Relaxed structures: Si/Si0.71875Ge0.1875Sn0.09375 on Si0.6875Ge0.3125(001)

Each layer is strained to the substrate's lattice, and an alloy is one quasirandom cell.

Bulk Si0.71875Ge0.1875Sn0.09375, strained in its (001) plane (6 Ge, 23 Si and 3 Sn atoms), relaxed in r2SCAN+rVV10:
32
Lattice="7.7782 0 0 0 7.7782 0 0 0 11.2433" pbc="T T T"
Si 3.933 0.004 0.748
Si 3.87 3.881 0.739
Sn 0.033 3.987 0.778
Si 7.73 7.685 0.802
Si 5.82 0.009 2.129
Ge 1.956 7.757 2.144
Ge 5.718 3.866 2.23
Si 2.074 3.896 2.251
Si 5.819 1.877 3.546
Si 1.962 1.942 3.57
Si 1.977 5.824 3.59
Ge 5.805 5.895 3.563
Si 3.91 1.901 4.926
Si 7.758 1.923 4.9
Si 0.005 5.85 4.925
Si 3.884 5.867 4.941
Si 3.999 3.902 6.199
Si 7.658 3.883 6.22
Si 0.002 0.006 6.322
Si 3.888 7.758 6.303
Si 1.979 0.004 7.656
Sn 1.951 3.893 7.681
Si 5.813 3.918 7.674
Si 5.8 7.767 7.665
Si 5.719 1.944 8.97
Si 2.072 1.811 9.081
Si 5.83 5.859 9.081
Ge 1.934 5.976 9.194
Sn 7.758 1.823 10.436
Si 7.722 5.97 10.487
Ge 3.918 1.926 10.557
Ge 3.934 5.849 10.589

A superlattice of the two layers (9 Ge, 83 Si and 4 Sn atoms), relaxed in r2SCAN:
96
Lattice="7.7782 0 0 0 7.7782 0 0 0 33.0035" pbc="T T T"
Si 0.008 3.876 0.64
Si 0.017 7.776 0.636
Si 3.88 0.008 0.708
Si 3.886 3.866 0.661
Si 1.932 0.004 2.028
Si 1.942 3.873 2.007
Si 5.841 3.879 1.995
Si 5.852 7.777 2.003
Si 5.84 5.827 3.344
Si 1.937 1.943 3.371
Si 5.844 1.941 3.353
Si 1.941 5.824 3.352
Si 3.894 1.941 4.701
Si 7.776 1.944 4.714
Si 0 5.827 4.701
Si 3.892 5.83 4.694
Si 3.892 3.887 6.047
Si 3.891 7.774 6.049
Si 7.777 3.889 6.05
Si 7.777 7.772 6.052
Si 1.941 3.888 7.393
Si 5.837 3.889 7.394
Si 1.944 7.775 7.399
Si 5.834 7.775 7.401
Si 1.939 1.947 8.744
Si 5.837 1.948 8.743
Si 1.94 5.828 8.745
Si 5.837 5.827 8.744
Si 7.776 1.945 10.103
Si 3.889 1.956 10.08
Si 3.89 5.822 10.08
Si 7.775 5.833 10.101
Si 3.888 3.891 11.449
Si 3.891 7.777 11.394
Si 7.775 3.89 11.456
Si 7.772 7.777 11.454
Si 5.797 0 12.774
Si 1.945 3.893 12.803
Si 5.828 3.891 12.808
Si 1.976 7.776 12.755
Si 1.968 1.922 14.116
Si 5.802 1.93 14.138
Si 1.965 5.858 14.133
Si 5.804 5.851 14.145
Si 0.007 1.835 15.404
Si 0.001 5.949 15.425
Si 3.872 1.949 15.53
Si 3.878 5.835 15.541
Si 3.891 0.009 16.88
Si 7.769 0.014 16.859
Sn 0.032 3.883 16.882
Si 3.853 3.887 16.91
Si 5.835 0.036 18.206
Ge 1.938 0.009 18.293
Si 2.051 3.888 18.404
Ge 5.726 3.863 18.365
Si 5.815 1.873 19.675
Si 1.963 1.95 19.735
Si 1.952 5.836 19.715
Ge 5.831 5.918 19.659
Si 7.749 1.925 21.042
Si 3.891 5.88 21.038
Si 3.916 1.903 21.072
Si 0 5.86 21.065
Si 4.005 3.919 22.322
Si 7.653 3.888 22.355
Si 3.891 7.753 22.435
Si 0 0.01 22.464
Si 1.98 0.003 23.793
Sn 1.954 3.897 23.814
Si 5.812 3.925 23.809
Si 5.8 7.766 23.803
Si 5.72 1.947 25.104
Si 2.072 1.81 25.221
Si 5.833 5.86 25.219
Ge 1.933 5.979 25.337
Sn 7.755 1.821 26.583
Si 7.718 5.973 26.633
Ge 3.924 1.92 26.695
Ge 3.941 5.851 26.728
Si 3.948 0.001 28.141
Si 3.875 3.878 28.112
Sn 0.037 3.99 28.168
Si 7.717 7.681 28.203
Ge 1.963 7.749 29.514
Si 2.089 3.897 29.626
Ge 5.713 3.863 29.613
Si 5.815 7.777 29.565
Si 1.97 1.935 30.927
Si 5.819 1.898 30.959
Si 1.997 5.824 30.968
Ge 5.79 5.86 30.994
Si 0.013 1.94 32.273
Si 3.885 1.909 32.316
Si 0.035 5.822 32.297
Si 3.86 5.851 32.388
